Relaxed structures: I4/mmm TiH2(101) on Fm-3m Al(100)

15 cells of TiH2(101) on 16 of Al(100), with [35-3] along [011]; the film is strained by +1.0% and −0.4% in the plane and −0.5% along its normal. The learned potential PET-MAD placed the film on the substrate, for up to three pairs of terminations. DFT then relaxed up to 6 Å on each side of the interface, with the rest of the substrate held and the rest of the film rigid, and the same atoms of each slab alone.

The interface (96 Al, 120 H and 60 Ti atoms), relaxed in r2SCAN+rVV10:
276
Lattice="11.2508 0 0 0 11.2508 0 0 0 34.56" pbc="T T F"
Al 1.404 1.403 6.889
Al 4.217 1.403 6.889
Al 7.029 1.403 6.889
Al 9.842 1.403 6.889
Al 1.404 4.216 6.889
Al 4.217 4.216 6.889
Al 7.029 4.216 6.889
Al 9.842 4.216 6.889
Al 1.404 7.028 6.889
Al 4.217 7.028 6.889
Al 7.029 7.028 6.889
Al 9.842 7.028 6.889
Al 1.404 9.841 6.889
Al 4.217 9.841 6.889
Al 7.029 9.841 6.889
Al 9.842 9.841 6.889
Al 2.81 2.811 8.918
Al 5.623 2.811 8.918
Al 8.435 2.811 8.918
Al 11.248 2.811 8.918
Al 2.81 5.624 8.918
Al 5.623 5.624 8.918
Al 8.435 5.624 8.918
Al 11.248 5.624 8.918
Al 2.81 8.436 8.918
Al 5.623 8.436 8.918
Al 8.435 8.436 8.918
Al 11.248 8.436 8.918
Al 2.81 11.249 8.918
Al 5.623 11.249 8.918
Al 8.435 11.249 8.918
Al 11.248 11.249 8.918
Al 1.406 1.406 10.932
Al 4.219 1.406 10.932
Al 7.031 1.406 10.932
Al 9.844 1.406 10.932
Al 1.406 4.219 10.932
Al 4.219 4.219 10.932
Al 7.031 4.219 10.932
Al 9.844 4.219 10.932
Al 1.406 7.031 10.932
Al 4.219 7.031 10.932
Al 7.031 7.031 10.932
Al 9.844 7.031 10.932
Al 1.406 9.844 10.932
Al 4.219 9.844 10.932
Al 7.031 9.844 10.932
Al 9.844 9.844 10.932
Al 2.802 0.011 12.938
Al 5.648 0.015 12.946
Al 0.024 2.791 12.947
Al 8.469 2.815 12.947
Al 0.001 5.596 12.947
Al 8.44 5.626 12.943
Al 2.799 8.417 12.946
Al 2.825 2.816 12.955
Al 5.641 2.82 12.959
Al 2.818 5.611 12.971
Al 5.625 5.615 12.963
Al 5.638 8.426 12.957
Al 8.451 8.441 12.962
Al 11.246 8.425 12.96
Al -0.001 11.239 12.959
Al 8.454 11.249 12.972
Al 4.194 9.874 14.851
Al 1.481 1.333 15.016
Al 4.272 1.421 14.975
Al 9.917 1.372 15
Al 7.115 1.473 14.969
Al 1.448 4.148 14.999
Al 4.279 4.237 15.031
Al 9.897 4.173 14.98
Al 7.098 4.252 14.991
Al 1.349 6.95 14.97
Al 9.82 6.971 14.988
Al 4.199 7.074 15
Al 7.017 7.054 15.001
Al 1.397 9.788 14.985
Al 9.828 9.79 15.031
Al 6.994 9.869 14.997
Al 5.835 0.266 16.907
Al 2.55 8.211 16.925
Al 8.602 0.082 17.009
Al 0.176 2.651 17.024
Al 8.641 2.86 16.989
Al 5.829 3.089 17.047
Al 2.747 5.448 17.013
Al 11.219 5.436 16.987
Al 8.401 5.679 17.011
Al 10.975 8.248 17.048
Al 3.099 10.955 17.045
Al 3.003 2.604 17.069
Al 5.537 5.974 17.083
Al 8.094 8.542 17.085
Al 5.208 8.859 17.088
Al 0.197 11.077 17.063
H 5.733 1.383 18.805
H 8.074 3.656 18.8
H 5.081 4.441 18.829
H 10.431 6.014 18.798
H 7.408 6.68 18.816
H 1.457 8.358 18.805
H 9.65 9.007 18.828
H 0.544 0.018 18.917
H 8.764 0.64 18.87
H 2.822 2.295 18.924
H 11.086 3.002 18.881
H 2.197 5.325 18.874
H 4.412 7.495 18.87
H 6.597 9.676 18.87
H 3.533 10.558 18.906
Ti 9.805 4.283 19.25
Ti 10.475 1.281 19.316
Ti 7.483 1.925 19.298
Ti 1.556 3.614 19.313
Ti 6.84 4.94 19.324
Ti 0.911 6.608 19.291
Ti 9.148 7.248 19.323
Ti 2.249 0.591 19.425
Ti 6.167 7.922 19.401
Ti 3.191 8.796 19.438
Ti 5.297 10.898 19.437
Ti 4.568 2.722 19.455
Ti 3.926 5.768 19.455
Ti 0.116 9.524 19.451
Ti 8.323 10.161 19.455
H 0.987 1.854 20.031
H 9.236 2.535 20.007
H 0.305 4.856 20.005
H 8.575 5.514 20.03
H 7.031 0.208 20.068
H 4.032 0.993 20.079
H 6.305 3.227 20.065
H 3.312 4.044 20.068
H 5.638 6.229 20.106
H 2.63 7.062 20.068
H 10.863 7.787 20.062
H 7.861 8.451 20.106
H 4.885 9.206 20.126
H 1.846 10.061 20.079
H 10.048 10.778 20.067
H 9.813 4.285 21.245
H 10.541 1.302 21.288
H 7.552 2.024 21.286
H 1.544 3.556 21.287
H 6.832 5.009 21.304
H 0.822 6.545 21.284
H 9.088 7.264 21.304
H 2.294 0.552 21.356
H 4.547 2.778 21.372
H 3.818 5.781 21.372
H 6.092 8.004 21.36
H 3.073 8.787 21.374
H 0.068 9.55 21.369
H 8.317 10.278 21.372
H 5.31 11.023 21.374
Ti 1.018 1.829 21.947
Ti 9.28 2.566 21.923
Ti 0.281 4.819 21.922
Ti 8.564 5.534 21.935
Ti 7.05 0.298 21.977
Ti 4.04 1.041 21.994
Ti 6.304 3.287 21.964
Ti 3.277 4.049 21.978
Ti 5.578 6.268 21.99
Ti 2.547 7.048 21.977
Ti 10.809 7.793 21.962
Ti 7.828 8.518 21.99
Ti 4.826 9.271 22.004
Ti 1.804 10.057 21.993
Ti 10.048 10.819 21.978
H 0.517 0.101 22.589
H 8.767 0.849 22.584
H 5.767 1.575 22.594
H 2.747 2.331 22.589
H 10.997 3.103 22.572
H 8.019 3.83 22.579
H 5.015 4.561 22.598
H 1.999 5.332 22.584
H 10.269 6.08 22.579
H 7.292 6.806 22.589
H 4.279 7.556 22.599
H 1.272 8.332 22.594
H 9.537 9.083 22.597
H 6.542 9.819 22.599
H 3.529 10.569 22.599
H 6.973 0.383 23.891
H 3.972 1.133 23.891
H 0.972 1.883 23.891
H 9.223 2.633 23.891
H 6.223 3.383 23.891
H 3.222 4.133 23.891
H 0.222 4.883 23.891
H 8.473 5.633 23.891
H 5.473 6.383 23.891
H 2.472 7.133 23.891
H 10.723 7.883 23.891
H 7.723 8.633 23.891
H 4.722 9.383 23.891
H 1.722 10.133 23.891
H 9.973 10.883 23.891
Ti 0.446 0.16 24.497
Ti 8.696 0.91 24.497
Ti 5.696 1.66 24.497
Ti 2.696 2.41 24.497
Ti 10.946 3.16 24.497
Ti 7.946 3.91 24.497
Ti 4.946 4.66 24.497
Ti 1.946 5.41 24.497
Ti 10.196 6.16 24.497
Ti 7.196 6.91 24.497
Ti 4.196 7.66 24.497
Ti 1.196 8.41 24.497
Ti 9.446 9.161 24.497
Ti 6.446 9.911 24.497
Ti 3.446 10.661 24.497
H 2.17 0.685 25.147
H 10.421 1.435 25.147
H 7.42 2.185 25.147
H 4.42 2.935 25.147
H 1.42 3.685 25.147
H 9.67 4.435 25.147
H 6.67 5.186 25.147
H 3.67 5.936 25.147
H 0.67 6.686 25.147
H 8.92 7.436 25.147
H 5.92 8.186 25.147
H 2.92 8.936 25.147
H 11.171 9.686 25.147
H 8.17 10.436 25.147
H 5.17 11.186 25.147
H 0.383 0.224 26.404
H 8.634 0.974 26.404
H 5.633 1.724 26.404
H 2.633 2.474 26.404
H 10.884 3.224 26.404
H 7.884 3.974 26.404
H 4.883 4.724 26.404
H 1.883 5.474 26.404
H 10.134 6.224 26.404
H 7.134 6.974 26.404
H 4.133 7.725 26.404
H 1.133 8.475 26.404
H 9.384 9.225 26.404
H 6.383 9.975 26.404
H 3.383 10.725 26.404
Ti 5.109 0.001 26.987
Ti 2.109 0.751 26.987
Ti 10.36 1.501 26.987
Ti 7.36 2.251 26.987
Ti 4.359 3.001 26.987
Ti 1.359 3.751 26.987
Ti 9.61 4.501 26.987
Ti 6.61 5.251 26.987
Ti 3.609 6.001 26.987
Ti 0.609 6.751 26.987
Ti 8.86 7.501 26.987
Ti 5.86 8.251 26.987
Ti 2.859 9.001 26.987
Ti 11.11 9.751 26.987
Ti 8.11 10.501 26.987
H 6.853 0.507 27.77
H 3.853 1.258 27.77
H 0.853 2.007 27.77
H 9.103 2.758 27.77
H 6.103 3.508 27.77
H 3.103 4.258 27.77
H 0.103 5.008 27.77
H 8.353 5.758 27.77
H 5.353 6.508 27.77
H 2.353 7.258 27.77
H 10.603 8.008 27.77
H 7.603 8.758 27.77
H 4.603 9.508 27.77
H 1.603 10.258 27.77
H 9.853 11.008 27.77

The strained slab of I4/mmm TiH2(101) alone (120 H and 60 Ti atoms), relaxed in r2SCAN+rVV10:
180
Lattice="11.2508 0 0 0 11.2508 0 0 0 22.4" pbc="T T F"
H 8.992 0.577 6.581
H 5.992 1.326 6.582
H 2.992 2.077 6.581
H 11.242 2.827 6.581
H 8.242 3.577 6.582
H 5.242 4.327 6.582
H 2.242 5.077 6.582
H 10.492 5.827 6.582
H 7.492 6.577 6.582
H 4.492 7.327 6.582
H 1.492 8.077 6.581
H 9.742 8.827 6.582
H 6.742 9.577 6.582
H 3.742 10.327 6.581
H 0.741 11.077 6.581
Ti 2.486 0.332 7.416
Ti 10.737 1.082 7.416
Ti 7.737 1.831 7.417
Ti 4.736 2.581 7.417
Ti 1.736 3.332 7.416
Ti 9.987 4.082 7.417
Ti 6.987 4.832 7.417
Ti 3.987 5.582 7.417
Ti 0.987 6.332 7.417
Ti 9.237 7.082 7.417
Ti 6.237 7.832 7.417
Ti 3.236 8.582 7.416
Ti 0.236 9.333 7.416
Ti 8.487 10.082 7.417
Ti 5.486 10.832 7.417
H 7.207 0.115 7.997
H 4.206 0.865 7.997
H 1.206 1.615 7.997
H 9.457 2.365 7.997
H 6.457 3.115 7.997
H 3.456 3.865 7.997
H 0.456 4.615 7.997
H 8.707 5.365 7.997
H 5.707 6.115 7.997
H 2.707 6.865 7.997
H 10.957 7.615 7.997
H 7.957 8.365 7.997
H 4.957 9.115 7.997
H 1.956 9.866 7.997
H 10.207 10.616 7.997
H 2.406 0.437 9.283
H 10.657 1.187 9.283
H 7.656 1.937 9.283
H 4.656 2.687 9.283
H 1.656 3.437 9.283
H 9.907 4.187 9.283
H 6.906 4.937 9.283
H 3.906 5.687 9.283
H 0.906 6.437 9.283
H 9.157 7.187 9.283
H 6.156 7.937 9.283
H 3.156 8.688 9.283
H 0.156 9.438 9.283
H 8.406 10.188 9.283
H 5.406 10.938 9.283
Ti 7.13 0.219 9.948
Ti 4.129 0.969 9.948
Ti 1.129 1.719 9.948
Ti 9.38 2.469 9.948
Ti 6.379 3.219 9.948
Ti 3.379 3.969 9.948
Ti 0.379 4.719 9.948
Ti 8.63 5.469 9.948
Ti 5.63 6.219 9.948
Ti 2.629 6.969 9.948
Ti 10.88 7.719 9.948
Ti 7.88 8.469 9.948
Ti 4.88 9.219 9.948
Ti 1.879 9.969 9.948
Ti 10.13 10.719 9.948
H 0.598 0.002 10.554
H 8.849 0.752 10.554
H 5.849 1.502 10.554
H 2.849 2.252 10.554
H 11.099 3.002 10.554
H 8.099 3.752 10.554
H 5.099 4.502 10.554
H 2.099 5.252 10.554
H 10.349 6.002 10.554
H 7.349 6.752 10.554
H 4.349 7.502 10.554
H 1.349 8.252 10.554
H 9.599 9.002 10.554
H 6.599 9.752 10.554
H 3.599 10.502 10.554
H 7.026 0.348 11.84
H 4.026 1.098 11.84
H 1.026 1.848 11.84
H 9.277 2.598 11.84
H 6.276 3.348 11.84
H 3.276 4.098 11.84
H 0.276 4.848 11.84
H 8.527 5.598 11.84
H 5.526 6.348 11.84
H 2.526 7.098 11.84
H 10.777 7.848 11.84
H 7.776 8.598 11.84
H 4.776 9.349 11.84
H 1.776 10.099 11.84
H 10.027 10.849 11.84
Ti 0.499 0.125 12.446
Ti 8.75 0.875 12.446
Ti 5.75 1.625 12.446
Ti 2.75 2.375 12.446
Ti 11 3.125 12.446
Ti 8 3.876 12.446
Ti 5 4.626 12.446
Ti 2 5.376 12.446
Ti 10.25 6.126 12.446
Ti 7.25 6.876 12.446
Ti 4.25 7.626 12.446
Ti 1.25 8.376 12.446
Ti 9.5 9.126 12.446
Ti 6.5 9.876 12.446
Ti 3.5 10.626 12.446
H 2.224 0.651 13.096
H 10.474 1.401 13.096
H 7.474 2.151 13.096
H 4.474 2.901 13.096
H 1.474 3.651 13.096
H 9.724 4.401 13.096
H 6.724 5.151 13.096
H 3.724 5.901 13.096
H 0.724 6.651 13.096
H 8.974 7.401 13.096
H 5.974 8.151 13.096
H 2.974 8.901 13.096
H 11.224 9.651 13.096
H 8.224 10.401 13.096
H 5.224 11.151 13.096
H 0.437 0.189 14.353
H 8.688 0.94 14.353
H 5.687 1.69 14.353
H 2.687 2.44 14.353
H 10.938 3.19 14.353
H 7.938 3.94 14.353
H 4.937 4.69 14.353
H 1.937 5.44 14.353
H 10.188 6.19 14.353
H 7.187 6.94 14.353
H 4.187 7.69 14.353
H 1.187 8.44 14.353
H 9.438 9.19 14.353
H 6.437 9.94 14.353
H 3.437 10.69 14.353
Ti 2.163 0.716 14.936
Ti 10.414 1.466 14.936
Ti 7.413 2.216 14.936
Ti 4.413 2.966 14.936
Ti 1.413 3.716 14.936
Ti 9.664 4.466 14.936
Ti 6.663 5.216 14.936
Ti 3.663 5.966 14.936
Ti 0.663 6.716 14.936
Ti 8.914 7.466 14.936
Ti 5.913 8.216 14.936
Ti 2.913 8.966 14.936
Ti 11.164 9.717 14.936
Ti 8.164 10.467 14.936
Ti 5.163 11.217 14.936
H 6.907 0.473 15.719
H 3.907 1.223 15.719
H 0.906 1.973 15.719
H 9.157 2.723 15.719
H 6.157 3.473 15.719
H 3.157 4.223 15.719
H 0.157 4.973 15.719
H 8.407 5.723 15.719
H 5.407 6.473 15.719
H 2.407 7.223 15.719
H 10.657 7.973 15.719
H 7.657 8.723 15.719
H 4.657 9.473 15.719
H 1.657 10.223 15.719
H 9.907 10.974 15.719
